Relaxed structures: F-43m InAs(110) on Fm-3m MnS(100)

3 cells of InAs(110) on 3 of MnS(100), with [1-1-2] along [01-1]; the film is strained by +3.7% and −2.6% in the plane and +0.0% along its normal. The learned potential PET-MAD placed the film on the substrate, for up to three pairs of terminations. DFT then relaxed up to 6 Å on each side of the interface, with the rest of the substrate held and the rest of the film rigid, and the same atoms of each slab alone.

The interface (33 As, 33 In, 42 Mn and 42 S atoms), relaxed in r2SCAN+rVV10:
150
Lattice="0 7.261 0 -10.9381 0 0 0 0 53.76" pbc="T T F"
S -9.116 1.75 6.679
S -5.47 1.75 6.679
S -1.824 1.75 6.679
S -9.116 5.382 6.679
S -5.47 5.382 6.679
S -1.824 5.382 6.679
Mn -7.295 3.568 6.866
Mn -3.648 3.568 6.866
Mn -0.003 3.568 6.866
Mn -7.294 7.199 6.864
Mn -3.648 7.199 6.864
Mn -0.002 7.199 6.864
Mn -9.116 1.754 9.299
Mn -5.47 1.754 9.299
Mn -1.824 1.754 9.299
Mn -9.116 5.384 9.298
Mn -5.47 5.384 9.298
Mn -1.824 5.384 9.298
S -7.293 3.567 9.383
S -3.647 3.567 9.383
S 0 3.567 9.383
S -7.292 7.198 9.38
S -3.646 7.198 9.38
S 0 7.198 9.38
S -9.115 1.753 11.955
S -5.469 1.753 11.955
S -1.823 1.753 11.955
Mn -7.292 3.568 11.955
Mn -3.646 3.568 11.955
Mn 0 3.568 11.955
S -9.115 5.383 11.955
S -5.469 5.383 11.955
S -1.823 5.383 11.955
Mn -7.292 7.199 11.955
Mn -3.646 7.199 11.955
Mn 0 7.199 11.955
Mn -9.115 1.768 14.527
Mn -5.469 1.768 14.527
Mn -1.823 1.768 14.527
S -7.292 3.584 14.527
S -3.646 3.584 14.527
S 0 3.584 14.527
Mn -9.115 5.399 14.527
Mn -5.469 5.399 14.527
Mn -1.823 5.399 14.527
S -7.292 7.214 14.527
S -3.646 7.214 14.527
S 0 7.214 14.527
S -9.115 1.784 17.1
S -5.469 1.784 17.1
S -1.823 1.784 17.1
Mn -7.292 3.599 17.1
Mn -3.646 3.599 17.1
Mn 0 3.599 17.1
S -9.115 5.415 17.1
S -5.469 5.415 17.1
S -1.823 5.415 17.1
Mn -7.292 7.23 17.1
Mn -3.646 7.23 17.1
Mn 0 7.23 17.1
S -7.295 7.209 19.645
Mn -1.835 1.739 19.74
Mn -9.093 1.783 19.705
S -7.287 3.597 19.706
S -3.638 3.583 19.663
S -0.006 3.583 19.652
Mn -5.466 5.387 19.709
Mn -1.805 5.425 19.744
S -10.933 7.236 19.719
S -3.644 7.217 19.694
Mn -5.474 1.768 19.78
Mn -9.128 5.387 19.786
Mn -7.295 0.035 22.087
Mn -10.926 3.632 22.102
Mn -3.656 3.678 22.13
S -9.081 1.82 22.238
Mn -10.911 0.052 22.324
Mn -7.255 3.595 22.337
S -5.495 5.435 22.27
S -1.761 5.399 22.287
Mn -3.633 7.188 22.255
S -5.435 1.747 22.359
S -1.891 1.838 22.393
S -9.135 5.441 22.407
As -10.807 1.276 25.136
As -7.199 3.79 25.129
As -3.575 6.245 25.107
In -2.431 1.27 25.655
In -9.748 3.624 25.685
In -6.109 6.088 25.735
In -9.972 0.317 27.443
In -6.299 2.723 27.385
In -2.669 5.219 27.385
As -7.299 0.301 27.528
As -3.623 2.765 27.453
As -10.93 5.123 27.479
As -10.914 1.495 29.62
In -2.658 1.55 29.618
In -9.931 3.938 29.64
As -7.245 3.902 29.586
As -3.6 6.35 29.605
In -6.279 6.352 29.654
In -9.946 0.325 31.769
As -7.265 0.302 31.769
In -6.3 2.745 31.769
As -3.619 2.722 31.769
As -10.911 5.142 31.769
In -2.654 5.165 31.769
As -10.911 1.512 33.922
In -2.654 1.535 33.921
As -7.265 3.932 33.922
In -9.946 3.955 33.921
In -6.3 6.376 33.921
As -3.619 6.353 33.922
In -9.946 0.325 36.073
As -7.265 0.302 36.074
In -6.3 2.745 36.073
As -3.619 2.722 36.074
As -10.911 5.142 36.074
In -2.654 5.165 36.073
As -10.911 1.512 38.226
In -2.654 1.535 38.226
As -7.265 3.932 38.226
In -9.946 3.955 38.226
In -6.3 6.376 38.226
As -3.619 6.353 38.226
In -9.946 0.325 40.378
As -7.265 0.302 40.379
In -6.3 2.745 40.378
As -3.619 2.722 40.379
As -10.911 5.142 40.379
In -2.654 5.165 40.378
In -2.636 1.521 42.495
In -9.928 3.942 42.495
In -6.282 6.362 42.495
As -10.889 1.488 42.551
As -7.243 3.909 42.551
As -3.597 6.329 42.551
As -7.277 0.297 44.651
As -3.631 2.717 44.651
As -10.923 5.137 44.651
In -9.961 0.315 44.76
In -6.315 2.735 44.76
In -2.669 5.155 44.76
In -2.389 1.178 46.346
In -9.681 3.598 46.346
In -6.035 6.018 46.346
As -10.795 1.336 47.069
As -7.149 3.757 47.069
As -3.503 6.177 47.069

The strained slab of F-43m InAs(110) alone (33 As and 33 In atoms), relaxed in r2SCAN+rVV10:
66
Lattice="0 7.261 0 -10.9381 0 0 0 0 35.84" pbc="T T F"
As -10.787 1.34 6.927
As -7.142 3.76 6.927
As -3.495 6.18 6.928
In -2.38 1.181 7.647
In -9.672 3.602 7.645
In -6.025 6.022 7.646
In -9.958 0.32 9.238
In -6.312 2.74 9.238
In -2.666 5.161 9.239
As -7.273 0.3 9.34
As -3.627 2.72 9.341
As -10.919 5.141 9.34
As -10.886 1.491 11.447
As -7.24 3.911 11.446
As -3.594 6.332 11.447
In -2.631 1.522 11.495
In -9.924 3.943 11.495
In -6.277 6.363 11.495
In -9.94 0.323 13.613
As -7.259 0.3 13.613
In -6.294 2.743 13.613
As -3.613 2.72 13.613
As -10.905 5.14 13.613
In -2.648 5.163 13.613
As -10.905 1.51 15.766
In -2.648 1.533 15.765
As -7.259 3.93 15.766
In -9.94 3.953 15.765
In -6.294 6.373 15.765
As -3.613 6.35 15.766
In -9.94 0.323 17.917
As -7.259 0.3 17.918
In -6.294 2.743 17.917
As -3.613 2.72 17.918
As -10.905 5.14 17.918
In -2.648 5.163 17.917
As -10.905 1.51 20.07
In -2.648 1.533 20.07
As -7.259 3.93 20.07
In -9.94 3.953 20.07
In -6.294 6.373 20.07
As -3.613 6.35 20.07
In -9.94 0.323 22.222
As -7.259 0.3 22.223
In -6.294 2.743 22.222
As -3.613 2.72 22.223
As -10.905 5.14 22.223
In -2.648 5.163 22.222
In -2.629 1.519 24.339
In -9.921 3.94 24.339
In -6.275 6.36 24.339
As -10.883 1.486 24.396
As -7.237 3.907 24.396
As -3.591 6.327 24.396
As -7.271 0.294 26.495
As -3.625 2.715 26.495
As -10.917 5.135 26.495
In -9.955 0.312 26.604
In -6.309 2.733 26.604
In -2.663 5.153 26.604
In -2.383 1.175 28.19
In -9.675 3.596 28.19
In -6.029 6.016 28.19
As -10.789 1.334 28.913
As -7.143 3.755 28.913
As -3.497 6.175 28.913
